Relaxed structures: F-43m ZnS(110) on P21/m PbTi3O7(100)

2 cells of ZnS(110) on 1 of PbTi3O7(100), with [1-10] along [010]; the film is strained by +0.3% and −0.2% in the plane and +0.1% along its normal. The learned potential PET-MAD placed the film on the substrate, for up to three pairs of terminations. DFT then relaxed up to 6 Å on each side of the interface, with the rest of the substrate held and the rest of the film rigid, and the same atoms of each slab alone.

The interface (42 O, 6 Pb, 20 S, 18 Ti and 20 Zn atoms), relaxed in r2SCAN+rVV10:
106
Lattice="3.8079 0 0 0 10.7219 0 0 0 51.2" pbc="T T F"
Pb 2.676 4.617 6.518
O 1.058 6.358 6.863
O 0.904 3.631 7.519
O 0.967 9.135 7.955
O 2.85 0.628 8.082
Ti 2.87 9.646 8.324
Ti 0.983 7.157 8.411
O 2.878 7.548 8.777
Ti 0.921 3.531 9.344
O 0.952 5.494 9.402
O 2.834 3.2 9.487
O 0.935 1.581 9.839
Ti 2.84 1.295 9.98
O 2.861 9.925 10.162
O 0.963 7.807 10.709
Ti 2.865 8.136 11.025
Ti 0.963 5.779 11.342
O 0.942 3.971 11.369
O 2.862 6.202 11.358
O 2.846 1.447 11.841
O 2.856 8.655 12.701
Pb 0.952 0.259 12.944
Pb 2.856 3.487 13.035
O 0.952 5.813 13.278
O 0.952 2.308 14.074
Ti 2.856 8.668 14.64
O 2.856 10.488 14.615
O 0.952 8.257 14.66
Ti 0.952 6.254 14.992
O 2.856 6.673 15.314
O 0.952 4.526 15.815
Ti 0.952 2.537 15.914
O 2.856 2.223 16.078
O 0.952 0.587 16.419
Ti 2.856 0.273 16.583
O 2.856 9.005 16.682
O 0.952 6.858 17.183
Ti 2.856 7.278 17.505
O 2.856 5.274 17.837
O 0.952 3.043 17.882
Ti 0.952 4.864 17.857
O 2.856 0.502 18.423
O 2.856 7.719 19.219
Pb 0.952 10.045 19.462
Pb 2.856 2.55 19.553
O 0.952 4.876 19.796
O 0.952 1.366 20.592
O 2.855 9.562 21.149
O 0.953 7.337 21.161
Ti 2.855 7.749 21.168
Ti 0.953 5.387 21.48
O 2.857 5.734 21.779
O 0.952 3.596 22.329
Ti 0.953 1.533 22.428
O 2.856 1.242 22.56
O 0.952 10.372 23.04
O 2.857 8.062 23.16
Ti 2.856 9.977 23.163
O 0.954 5.919 23.693
Ti 2.858 6.357 24.118
Ti 0.952 3.907 24.185
O 0.952 2.145 24.377
O 2.858 4.333 24.452
O 2.856 10.282 24.98
O 2.859 6.821 25.743
Pb 0.952 0.383 25.96
S 0.957 3.749 27.299
Zn 2.861 7.61 27.457
S 0.957 8.849 27.62
Zn 2.861 2.685 27.896
Zn 0.958 4.962 29.328
S 2.861 0.924 29.358
S 2.861 6.244 29.374
Zn 0.956 10.241 29.407
Zn 2.861 2.256 31.302
S 0.957 3.589 31.25
Zn 2.861 7.587 31.259
S 0.957 8.935 31.313
S 2.861 0.9 33.179
Zn 0.957 4.921 33.179
S 2.861 6.261 33.179
Zn 0.957 10.281 33.179
Zn 2.861 2.24 35.08
S 0.957 3.58 35.08
Zn 2.861 7.601 35.08
S 0.957 8.941 35.08
S 2.861 0.9 36.981
Zn 0.957 4.921 36.981
S 2.861 6.261 36.981
Zn 0.957 10.281 36.981
Zn 2.861 2.24 38.881
S 0.957 3.58 38.881
Zn 2.861 7.601 38.881
S 0.957 8.941 38.881
S 2.86 0.917 40.802
Zn 0.957 4.931 40.754
S 2.86 6.278 40.802
Zn 0.957 10.292 40.754
S 0.955 3.58 42.662
S 0.955 8.941 42.662
Zn 2.86 2.238 42.759
Zn 2.86 7.599 42.759
Zn 0.952 5.302 44.141
Zn 0.952 10.663 44.141
S 2.857 0.992 44.701
S 2.857 6.353 44.701

The strained slab of F-43m ZnS(110) alone (20 S and 20 Zn atoms), relaxed in r2SCAN+rVV10:
40
Lattice="3.8079 0 0 0 10.7219 0 0 0 30.72" pbc="T T F"
S 0.953 3.671 6.689
S 0.954 9.029 6.69
Zn 2.855 2.625 7.252
Zn 2.858 7.983 7.251
Zn 0.959 4.918 8.631
Zn 0.957 10.279 8.63
S 2.861 0.899 8.733
S 2.862 6.26 8.733
Zn 2.861 2.253 10.637
S 0.958 3.598 10.591
Zn 2.86 7.614 10.636
S 0.955 8.96 10.591
S 2.859 0.898 12.509
Zn 0.955 4.918 12.509
S 2.859 6.259 12.509
Zn 0.955 10.279 12.509
Zn 2.859 2.238 14.41
S 0.955 3.578 14.41
Zn 2.859 7.599 14.41
S 0.955 8.939 14.41
S 2.859 0.898 16.311
Zn 0.955 4.918 16.311
S 2.859 6.259 16.311
Zn 0.955 10.279 16.311
Zn 2.859 2.238 18.212
S 0.955 3.578 18.212
Zn 2.859 7.599 18.212
S 0.955 8.939 18.212
S 2.859 0.915 20.132
Zn 0.955 4.929 20.084
S 2.859 6.276 20.132
Zn 0.955 10.29 20.084
S 0.954 3.578 21.992
S 0.954 8.938 21.992
Zn 2.859 2.236 22.089
Zn 2.859 7.597 22.089
Zn 0.95 5.3 23.471
Zn 0.95 10.661 23.471
S 2.855 0.99 24.031
S 2.855 6.351 24.031
